Relaxed surfaces of C2B9N9 (P1)

Miller indices refer to the conventional cell with roughly a = 10.9 Å, b = 5.0 Å, c = 9.9 Å, alpha = 90.0°, beta = 98.4°, gamma = 96.6°. A slab's termination, or an adsorbate's site, needn't be the most stable one. Unless it was free, the lattice is the bulk crystal's, which may come from another functional.

A (001) slab (54 B, 12 C and 54 N atoms), relaxed in r2SCAN+rVV10 with the first 40 atoms held:
120
Lattice="4.9931 0 0 1.2484 10.8187 0 0 0 29.4382" pbc="T T F"
C 4.994 0.028 13.095
C 1.219 0.721 13.095
C 3.776 0.721 13.095
C 1.235 2.127 13.094
C 3.76 2.127 13.094
N 2.498 2.827 13.094
C 4.993 2.844 13.094
B 2.499 4.308 13.095
B 4.993 4.352 13.095
N 1.259 5.045 13.095
N 3.736 5.054 13.095
B 1.255 6.49 13.096
B 3.74 6.504 13.096
N 2.489 7.226 13.095
N 5.003 7.216 13.095
B 2.493 8.669 13.096
B 5 8.662 13.096
N 3.747 9.349 13.095
N 1.249 9.428 13.095
B 3.746 10.774 13.095
B 1.249 0.72 16.343
B 3.746 0.72 16.343
N 2.498 1.44 16.345
B 2.498 2.882 16.346
B 4.994 2.881 16.342
N 1.25 3.604 16.343
N 3.746 3.604 16.343
B 1.249 5.045 16.347
B 3.746 5.045 16.347
N 2.498 5.767 16.345
N 4.994 5.767 16.344
B 2.498 7.209 16.347
B 4.994 7.209 16.347
N 1.249 7.931 16.343
N 3.746 7.931 16.344
B 1.249 9.375 16.345
B 3.746 9.374 16.345
N 2.498 10.095 16.342
N 4.994 10.095 16.342
N 4.994 1.44 16.351
N 2.49 0.014 6.563
N 4.987 0.014 6.563
B 2.49 1.456 6.565
B 4.987 1.456 6.565
N 1.242 2.178 6.562
N 3.738 2.178 6.562
B 1.242 3.62 6.564
B 3.738 3.62 6.564
N 2.49 4.341 6.562
N 4.987 4.341 6.562
B 2.49 5.783 6.564
B 4.987 5.783 6.564
N 1.242 6.505 6.563
N 3.738 6.505 6.563
B 1.242 7.947 6.565
B 3.738 7.947 6.565
N 2.49 8.669 6.563
N 4.987 8.669 6.563
B 2.49 10.111 6.565
B 4.987 10.111 6.565
B 1.244 0.728 9.842
B 3.742 0.728 9.842
N 2.493 1.449 9.838
N 4.989 1.449 9.832
B 2.493 2.89 9.838
B 4.989 2.889 9.842
N 1.245 3.612 9.839
N 3.741 3.612 9.839
B 1.245 5.053 9.837
B 3.741 5.053 9.837
N 2.493 5.776 9.838
N 4.99 5.776 9.839
B 2.493 7.218 9.837
B 4.989 7.218 9.838
N 1.245 7.94 9.84
N 3.741 7.94 9.839
B 1.245 9.383 9.839
B 3.741 9.383 9.839
N 2.493 10.103 9.841
N 4.99 10.103 9.841
N 1.253 0.702 19.608
N 3.749 0.702 19.608
B 1.252 2.145 19.609
B 3.75 2.145 19.609
N 2.501 2.866 19.604
N 4.997 2.866 19.6
B 2.501 4.307 19.603
B 4.997 4.306 19.608
N 1.253 5.03 19.604
N 3.749 5.03 19.604
B 1.253 6.47 19.601
B 3.749 6.47 19.601
N 2.501 7.193 19.602
N 4.997 7.193 19.602
B 2.501 8.635 19.601
B 4.998 8.635 19.602
N 1.253 9.357 19.605
N 3.749 9.357 19.604
B 1.253 10.8 19.606
B 3.749 10.8 19.605
N 0.005 0.026 22.876
B 2.502 1.373 22.879
C 4.998 1.446 22.88
C 1.223 2.138 22.879
C 3.781 2.138 22.879
C 1.239 3.545 22.875
C 3.765 3.544 22.875
N 2.503 4.245 22.869
C 4.998 4.261 22.872
B 2.503 5.725 22.867
B 4.997 5.769 22.869
N 1.263 6.463 22.871
N 3.74 6.471 22.871
B 1.26 7.907 22.87
B 3.744 7.921 22.871
N 2.493 8.644 22.874
N 5.007 8.633 22.874
B 2.497 10.086 22.874
B 5.004 10.08 22.874
N 3.751 10.766 22.88
